Relaxed surfaces of GeCd9In14S32 (R3m)

Miller indices refer to the conventional cell with roughly a = 7.7 Å, c = 75.5 Å. A slab's termination, or an adsorbate's site, needn't be the most stable one. Unless it was free, the lattice is the bulk crystal's, which may come from another functional.

A (01-12) slab (18 Cd, 2 Ge, 28 In and 64 S atoms), relaxed in r2SCAN with the first 44 atoms held:
112
Lattice="7.7083 0 0 0 25.5306 0 0 0 27.5466" pbc="T T F"
In 0 1.132 11.417
In 1.924 7.546 11.414
In 5.784 7.546 11.414
In 3.854 13.957 11.406
In 1.928 20.276 11.408
In 5.78 20.276 11.408
Cd 3.854 3.502 11.829
Cd 0 16.127 11.804
S 0 5.844 12.064
S 3.854 18.767 12.163
S 3.854 5.961 12.264
S 2.082 12.215 12.332
S 5.627 12.215 12.332
S 0 18.756 12.27
S 1.708 24.861 12.349
S 6 24.861 12.349
In 3.854 10.46 13.061
Ge 0 23.167 13.05
S 0 2.108 13.842
S 2.069 8.626 13.783
S 5.64 8.626 13.783
S 1.694 21.585 13.763
S 6.015 21.585 13.763
S 3.854 14.92 13.85
S 3.854 2.169 14.004
S 0 14.986 14.025
Cd 0 4.651 14.292
Cd 3.854 17.396 14.289
In 1.921 0.552 14.693
In 5.788 0.552 14.693
In 3.854 6.964 14.705
In 1.915 13.371 14.713
In 5.793 13.371 14.713
In 0 19.694 14.697
Cd 0 9.3 15.115
Cd 3.854 22.063 15.115
S 0 24.346 15.263
S 3.854 11.68 15.355
S 2.08 5.215 15.612
S 5.628 5.215 15.612
S 0 11.767 15.552
S 1.835 18.157 15.607
S 5.874 18.157 15.607
S 3.854 24.542 15.554
S 1.538 9.567 6.877
S 5.353 22.482 6.939
S 3.953 3.141 7.047
S 0.114 15.973 7.027
S 3.931 15.907 7.294
S 0.069 3.243 7.459
Cd 4.026 5.322 8.125
Cd 0.181 18.125 8.11
In 5.917 14.677 8.231
In 5.757 1.792 8.3
In 2.056 1.873 8.279
In 0.323 8.174 8.334
In 1.94 14.588 8.265
In 4.159 20.962 8.318
S 7.693 12.874 8.527
S 3.821 0.09 8.628
Cd 2.853 10.572 8.697
Cd 6.704 23.309 8.785
S 6.083 6.533 8.877
S 2.15 19.499 8.863
S 7.641 0.107 8.96
S 3.78 12.845 8.969
S 1.911 6.284 9.055
S 5.802 19.18 9.051
Cd 3.884 17.402 9.551
In 0.04 4.605 9.708
S 5.631 15.637 10.547
S 2.093 15.724 10.526
S 1.782 2.83 10.605
S 5.937 2.904 10.573
S 7.707 9.18 10.605
S 3.876 21.96 10.63
S 3.814 9.17 10.677
Cd 7.687 11.96 10.878
S 7.69 22.096 10.852
Cd 3.821 24.517 10.903
In 3.941 3.539 16.483
Cd 0.173 16.289 16.48
S 2.102 1.699 17.091
S 6.008 14.507 17.087
S 5.659 1.576 17.157
S 3.763 7.968 17.202
S 1.829 14.324 17.171
S 3.847 20.867 17.249
S 7.655 7.956 17.25
S 7.628 20.686 17.251
Cd 7.303 23.114 17.637
Cd 3.571 10.528 17.72
Cd 7.7 2.887 17.877
In 1.894 6.279 17.893
In 7.591 12.591 17.934
Cd 3.88 15.517 17.883
In 3.75 25.389 17.899
In 5.964 18.821 18.003
In 1.98 19.15 18.263
In 5.705 6.468 18.448
S 3.833 4.74 18.75
S 1.842 23.919 18.757
S 0.171 17.543 18.915
S 5.64 11.378 18.984
S 3.987 17.706 19.025
Ge 3.33 22.234 18.956
S 0.075 4.958 19.082
S 5.174 23.669 19.138
S 1.483 11.058 19.173
In 7.218 9.481 19.28
S 2.567 20.768 20.319
S 6.074 7.777 20.521

A (11-20) slab (27 Cd, 3 Ge, 42 In and 96 S atoms), relaxed in r2SCAN with the first 80 atoms held:
168
Lattice="13.3512 0 0 4.4504 25.1397 0 0 0 26.4096" pbc="T T F"
S 10.148 23.669 11.044
S 7.662 1.509 11.059
S 10.088 4.593 11.149
S 12.15 7.873 11.125
S 14.546 10.913 11.136
S 3.248 14.193 11.123
S 5.643 17.217 11.139
S 7.735 20.616 11.185
In 5.567 3.121 11.271
In 12.242 3.121 11.284
In 3.339 9.436 11.28
In 10.015 9.436 11.275
In 7.781 15.747 11.266
In 14.457 15.747 11.29
In 5.564 21.97 11.276
In 12.239 21.97 11.279
S 3.412 4.593 11.407
S 5.475 7.873 11.431
S 7.87 10.913 11.419
S 9.924 14.193 11.432
S 12.319 17.217 11.416
S 14.411 20.616 11.37
S 0.986 1.509 11.496
S 16.824 23.669 11.511
Cd 8.901 0.724 13.205
S 11.379 1.509 13.205
S 4.45 1.753 13.205
In 2.218 3.121 13.205
S 13.351 4.504 13.205
S 6.527 4.593 13.205
Cd 8.901 5.526 13.205
In 4.45 6.266 13.205
Cd 13.351 7.086 13.205
S 2.402 7.873 13.205
S 8.901 8.023 13.205
In 6.673 9.436 13.205
S 4.45 10.812 13.205
S 10.963 10.913 13.205
Cd 13.351 11.809 13.205
In 8.901 12.592 13.205
Cd 4.45 13.406 13.205
S 6.854 14.193 13.205
S 13.351 14.314 13.205
In 11.14 15.747 13.205
S 8.901 17.121 13.205
S 15.417 17.217 13.205
Cd 4.45 17.954 13.205
Cd 13.351 18.889 13.205
Cd 8.901 19.636 13.205
S 4.45 20.623 13.205
S 11.233 20.616 13.205
In 15.575 21.97 13.205
S 13.351 23.396 13.205
S 6.406 23.669 13.205
Cd 8.901 24.375 13.205
Ge 4.45 25.103 13.205
S 0.986 1.509 14.913
S 16.824 23.669 14.898
S 3.412 4.593 15.003
S 5.475 7.873 14.979
S 7.87 10.913 14.99
S 9.924 14.193 14.977
S 12.319 17.217 14.993
S 14.411 20.616 15.04
In 5.567 3.121 15.138
In 12.242 3.121 15.125
In 3.339 9.436 15.129
In 10.015 9.436 15.135
In 7.781 15.747 15.144
In 14.457 15.747 15.12
In 5.564 21.97 15.133
In 12.239 21.97 15.131
S 7.735 20.616 15.224
S 10.088 4.593 15.261
S 12.15 7.873 15.285
S 14.546 10.913 15.274
S 3.248 14.193 15.287
S 5.643 17.217 15.27
S 7.662 1.509 15.351
S 10.148 23.669 15.365
S 16.966 22.913 6.934
S 5.281 7.895 7.072
S 12.577 17.296 7.055
S 7.786 20.747 7.348
S 0.585 1.414 7.364
S 14.776 10.742 7.442
S 10.187 4.462 7.486
S 3.101 14.484 7.469
In 3.516 9.326 7.699
In 14.364 15.918 7.717
In 5.707 22.038 7.665
In 12.162 2.982 7.857
S 11.934 24.642 8.019
Cd 16.822 24.692 8.592
Cd 6.572 7.09 9.111
In 2.265 12.627 9.103
Cd 11.262 17.958 9.137
S 11.102 10.662 9.183
S 6.714 14.506 9.152
Cd 2.21 0.864 9.272
S 4.643 1.622 9.346
S 6.661 4.472 9.314
S 9.043 7.938 9.281
S 8.857 17.143 9.312
S 11.294 20.803 9.26
In 9.002 21.769 9.324
In 8.811 3.254 9.363
S 13.072 4.796 9.382
In 10.798 6.254 9.439
S 2.069 8.029 9.392
In 13.36 9.631 9.416
S 4.315 11.036 9.441
S 13.527 14.113 9.398
Cd 7.109 18.876 9.352
S 4.842 20.337 9.386
S 6.829 23.484 9.436
S 10.94 1.558 9.535
In 4.471 15.613 9.495
S 15.727 17.2 9.454
Ge 6.359 0.176 9.608
Cd 15.91 19.636 9.734
Cd 1.932 5.678 9.869
Cd 11.423 12.952 9.942
Cd 6.41 12.271 9.955
Cd 1.932 5.678 16.541
Cd 6.41 12.271 16.455
Cd 11.423 12.952 16.467
Cd 15.91 19.636 16.676
Ge 6.359 0.176 16.802
S 10.94 1.558 16.874
In 4.471 15.613 16.915
In 8.811 3.254 17.047
S 13.072 4.796 17.028
In 10.798 6.254 16.97
S 2.069 8.029 17.018
In 13.36 9.631 16.994
S 4.315 11.036 16.968
S 13.527 14.113 17.012
S 15.727 17.2 16.956
S 4.842 20.337 17.023
S 6.829 23.484 16.974
Cd 2.21 0.864 17.138
S 4.643 1.622 17.064
S 6.661 4.472 17.095
S 9.043 7.938 17.129
S 8.857 17.143 17.098
Cd 7.109 18.876 17.058
S 11.294 20.803 17.15
In 9.002 21.769 17.085
S 11.102 10.662 17.226
Cd 6.572 7.09 17.299
In 2.265 12.627 17.307
S 6.714 14.506 17.258
Cd 11.262 17.958 17.273
Cd 16.822 24.692 17.818
S 11.934 24.642 18.391
In 12.162 2.982 18.553
In 3.516 9.326 18.711
In 14.364 15.918 18.692
In 5.707 22.038 18.744
S 10.187 4.462 18.923
S 3.101 14.484 18.941
S 0.585 1.414 19.046
S 14.776 10.742 18.967
S 7.786 20.747 19.061
S 5.281 7.895 19.338
S 12.577 17.296 19.354
S 16.966 22.913 19.476

A (01-12) slab (18 Cd, 2 Ge, 28 In and 64 S atoms), relaxed in r2SCAN with the first 46 atoms held:
112
Lattice="7.7083 0 0 0 25.5306 0 0 0 26.8251" pbc="T T F"
S 2.056 3.954 11.211
S 5.652 3.954 11.211
S 1.789 16.773 11.215
S 5.92 16.773 11.215
S 3.854 10.259 11.272
S 0 23.038 11.275
S 0 10.329 11.451
S 3.854 23.26 11.588
Cd 3.854 12.813 11.724
Cd 0 25.467 11.705
In 3.854 2.296 12.13
In 1.93 8.71 12.127
In 5.779 8.71 12.127
In 0 15.12 12.119
In 1.926 21.44 12.121
In 5.782 21.44 12.121
Cd 0 4.666 12.542
Cd 3.854 17.291 12.517
S 3.854 7.007 12.777
S 0 19.931 12.876
S 0 7.124 12.977
S 1.772 13.379 13.045
S 5.936 13.379 13.045
S 3.854 19.919 12.983
S 2.146 0.494 13.062
S 5.563 0.494 13.062
In 0 11.623 13.774
Ge 3.854 24.33 13.763
S 1.785 9.79 14.496
S 5.923 9.79 14.496
S 2.161 22.749 14.476
S 5.548 22.749 14.476
S 3.854 3.272 14.555
S 0 16.083 14.563
S 0 3.333 14.717
S 3.854 16.15 14.737
Cd 3.854 5.814 15.005
Cd 0 18.56 15.002
In 1.934 1.716 15.406
In 5.775 1.716 15.406
In 0 8.127 15.418
In 1.939 14.535 15.426
In 5.769 14.535 15.426
In 3.854 20.858 15.41
Cd 3.854 10.464 15.828
Cd 0 23.226 15.828
In 3.854 12.556 7.001
Ge 0.001 25.298 7.313
S 2.022 10.741 7.666
S 5.684 10.739 7.667
S 0 4.217 7.772
S 3.854 17.004 7.793
S 1.703 23.716 7.8
S 6.006 23.716 7.799
S 0.001 17.032 7.965
S 3.855 4.436 8.078
In 3.852 9.584 8.846
In 1.919 2.956 8.909
In 5.79 2.954 8.909
Cd 7.707 6.413 8.948
In 1.929 15.692 8.941
In 5.78 15.694 8.94
Cd 3.854 19.179 8.905
In 0 22.206 8.917
Cd -0.001 11.441 9.065
Cd 3.855 24.263 9.152
S 0.001 1.148 9.401
S 3.855 13.94 9.39
S 3.854 1.281 9.577
S 2.09 7.553 9.699
S 5.617 7.552 9.702
S 7.707 13.968 9.67
S 1.811 20.437 9.681
S 5.898 20.437 9.68
Cd 0 18.541 10.207
In 3.852 5.785 10.346
S 3.862 0.024 15.966
S 0.008 12.865 16.107
S 7.683 0.159 16.234
S 5.909 6.407 16.226
S 1.719 6.194 16.276
S 2.004 19.338 16.349
S 3.833 12.969 16.389
S 5.685 19.307 16.355
In 7.499 4.626 17.175
Cd 3.811 17.586 17.334
S 5.967 2.763 17.808
S 2.041 15.719 17.847
S 5.821 15.821 17.819
S 3.884 22.156 17.845
S 0.005 9.119 17.854
S 1.942 2.529 17.961
S 3.816 9.178 18.108
Cd 0.62 11.549 18.167
S 0.086 22.463 18.262
Cd 4.019 24.71 18.36
In 1.96 7.43 18.492
In 5.641 7.468 18.534
Cd 3.999 3.978 18.591
Cd 0.158 17.158 18.612
In 1.974 20.528 18.6
In 5.74 20.486 18.612
In 7.545 25.111 18.702
In 3.306 13.719 18.819
S 1.996 0.872 19.239
S 7.634 6.013 19.364
S 5.564 14.525 19.422
S 3.838 19.109 19.585
S 3.791 6.113 19.737
S 0.009 19.326 19.749
S 1.912 12.269 20.063
S 5.649 25.245 20.096

A (01-15) slab (18 Cd, 2 Ge, 28 In and 64 S atoms), relaxed in r2SCAN with the first 42 atoms held:
112
Lattice="7.7083 0 0 3.8542 27.4917 0 0 0 26.3724" pbc="T T F"
S 3.854 15.293 11.164
S 2.08 1.31 11.273
S 5.628 1.31 11.273
S 7.708 15.256 11.265
Cd 3.854 20.949 11.351
In 7.708 26.918 11.559
Cd 7.708 5.395 11.767
S 5.91 24.968 11.831
S 9.507 24.968 11.831
S 3.854 11.154 11.883
S 7.708 11.177 12.068
In 7.708 23.138 12.328
In 1.915 9.444 12.35
In 5.793 9.444 12.35
S 3.854 7.648 12.569
S 7.708 7.686 12.781
S 6 21.166 12.802
S 9.417 21.166 12.802
Cd 3.854 13.454 12.901
Ge 7.708 19.353 13.078
Cd 3.854 25.341 13.295
S 3.854 3.583 13.399
S 6.015 17.646 13.392
S 9.402 17.646 13.392
S 7.708 3.609 13.589
In 7.708 15.587 13.846
In 1.93 1.875 13.858
In 5.779 1.875 13.858
S 3.854 0.066 14.082
S 7.708 0.132 14.305
Cd 3.854 5.955 14.449
S 5.874 13.877 14.363
S 9.543 13.877 14.363
Cd 7.708 11.87 14.633
Cd 3.854 17.787 14.818
S 1.789 9.923 14.901
S 5.92 9.923 14.901
S 7.708 23.506 14.916
S 3.854 23.526 15.088
In 7.708 8.102 15.383
In 5.788 21.792 15.37
In 9.629 21.792 15.37
S 7.694 6.302 7.113
S 9.608 20.408 7.057
S 5.757 18.466 7.365
S 3.842 6.196 7.467
S 7.706 2.868 7.879
In 3.292 18.673 7.926
In 1.774 4.721 7.978
In 5.915 4.716 7.98
S 3.858 2.961 8.096
Cd 3.899 0.645 8.18
S 9.824 16.504 8.166
S 6.08 16.616 8.258
S 2.033 12.603 8.512
S 5.661 12.771 8.535
Cd 7.673 20.056 8.481
Cd 3.806 14.607 8.6
S 3.828 26.042 8.648
Cd 7.692 8.149 8.771
S 7.713 25.936 8.894
S 3.886 22.537 9.305
In 3.894 11.273 9.367
In 5.604 24.344 9.431
In 9.792 24.273 9.421
S 7.672 22.722 9.622
Cd 7.71 0.952 9.677
S 2.095 8.98 9.726
S 5.568 9.021 9.696
In 3.834 7.121 9.921
Cd 7.729 12.862 10.022
S 2.1 5.121 10.448
S 5.601 5.143 10.446
S 3.799 18.68 10.448
In 9.598 16.9 10.701
S 7.719 18.822 10.742
In 3.856 3.228 10.82
In 5.776 16.992 10.768
S 7.705 19.956 15.487
S 3.855 20.095 15.653
S 1.745 6.128 15.757
S 5.963 6.127 15.758
Cd 7.707 25.793 16.16
In 7.709 4.197 16.275
Cd 3.855 10.23 16.438
S 1.74 2.283 16.492
S 5.969 2.282 16.493
S 7.706 16.022 16.539
In 7.706 0.103 16.811
In 2.025 14.308 16.802
In 5.684 14.308 16.803
S 3.854 16.145 16.847
Cd 3.854 3.178 17.448
S 3.855 12.642 17.518
In 3.853 24.121 17.545
Cd 7.709 18.388 17.617
S 5.619 26.077 17.637
S 9.796 26.076 17.637
Cd 7.713 10.762 17.874
S 5.663 22.32 17.937
S 9.752 22.318 17.935
S 7.709 8.419 18.022
S 7.71 13.094 17.958
In 2.065 6.606 18.215
In 5.643 6.605 18.216
In 3.854 20.525 18.164
S 3.854 8.418 18.347
S 7.709 5.142 18.744
S 5.536 18.724 18.958
S 9.882 18.725 18.959
S 3.854 5.001 19.092
Ge 3.855 17.118 19.201

A (01-18) slab (18 Cd, 2 Ge, 28 In and 64 S atoms), relaxed in r2SCAN with the first 32 atoms held:
112
Lattice="7.7083 0 0 0 30.8043 0 0 0 25.4811" pbc="T T F"
Cd 0 9.508 11.309
Cd 0 1.921 11.39
Cd 0 17.321 11.388
Cd 0 25.027 11.391
S 3.854 19.323 12.496
S 3.854 3.971 12.622
S 3.854 7.543 12.644
S 3.854 15.236 12.638
S 3.854 22.907 12.617
S 3.854 27.044 12.603
S 3.854 30.627 12.63
In 1.928 13.43 12.722
In 5.78 13.43 12.722
In 1.934 21.137 12.722
In 5.775 21.137 12.722
In 1.93 28.862 12.742
In 5.779 28.862 12.742
S 0 3.966 12.838
In 1.915 5.775 12.764
In 5.793 5.775 12.764
S 0 7.529 12.83
S 3.854 11.742 12.76
S 0 19.376 12.843
S 0 22.893 12.789
S 0 27.064 12.834
S 0 30.614 12.822
S 0 11.687 12.852
S 0 15.303 13.016
Cd 3.854 1.939 14.129
Cd 3.854 9.596 14.098
Cd 3.854 17.25 14.064
Cd 3.854 25.014 14.109
S 0 19.045 6.972
S 0 15.679 7.061
S 3.854 15.695 7.352
In 1.901 17.363 7.559
In 5.808 17.363 7.559
S 3.854 19.224 7.688
Cd 0 14.183 8.979
Cd 0 20.388 9.002
S 2.044 1.888 9.675
S 5.665 1.888 9.675
S 1.999 9.577 9.674
S 5.71 9.577 9.674
S 2.045 24.95 9.661
S 5.663 24.95 9.661
Cd 0 5.78 9.75
Cd 0 28.868 9.824
S 2.313 5.753 9.938
S 5.395 5.753 9.938
S 2.32 28.833 9.869
S 5.388 28.833 9.869
In 3.854 15.321 9.96
Ge 3.854 19.286 10.018
S 2.073 13.475 10.096
S 5.635 13.475 10.096
S 2.142 17.441 10.092
S 5.566 17.441 10.092
S 2.183 21.082 10.054
S 5.526 21.082 10.054
In 3.854 0.215 10.176
In 3.854 3.591 10.169
In 3.854 8.039 10.194
Cd 3.854 11.327 10.189
In 3.854 23.25 10.161
In 3.854 26.622 10.163
In 0 11.232 15.312
S 1.701 17.187 15.343
S 6.007 17.187 15.343
S 1.846 21.105 15.329
S 5.862 21.105 15.329
S 1.831 28.836 15.344
S 5.877 28.836 15.344
S 1.73 1.89 15.405
S 5.978 1.89 15.405
S 1.792 5.763 15.369
S 5.916 5.763 15.369
S 1.673 13.545 15.391
S 6.035 13.545 15.391
S 1.73 24.992 15.359
S 5.978 24.992 15.359
Cd 0 7.887 15.466
Ge 0 15.301 15.509
In 0 19.286 15.565
In 0 23.005 15.561
In 0 3.903 15.687
In 0 26.98 15.685
In 0 30.678 15.67
S 1.856 9.672 15.775
S 5.852 9.672 15.775
Cd 3.854 4.959 16.544
Cd 3.854 14.242 16.465
Cd 3.854 21.229 17.067
Cd 3.854 28.801 17.132
S 0 15.447 17.794
In 1.989 17.336 17.875
In 5.719 17.336 17.875
In 1.97 24.96 17.934
In 5.738 24.96 17.934
In 1.959 1.81 17.982
In 5.749 1.81 17.982
S 0 18.965 18.114
S 0 23.198 18.066
S 0 0.072 18.166
S 0 3.58 18.182
S 0 26.703 18.168
S 3.854 19.017 18.294
S 3.854 0.144 18.434
S 3.854 26.652 18.398
S 3.854 3.527 18.494
S 3.854 15.634 18.467
S 3.854 23.285 18.455
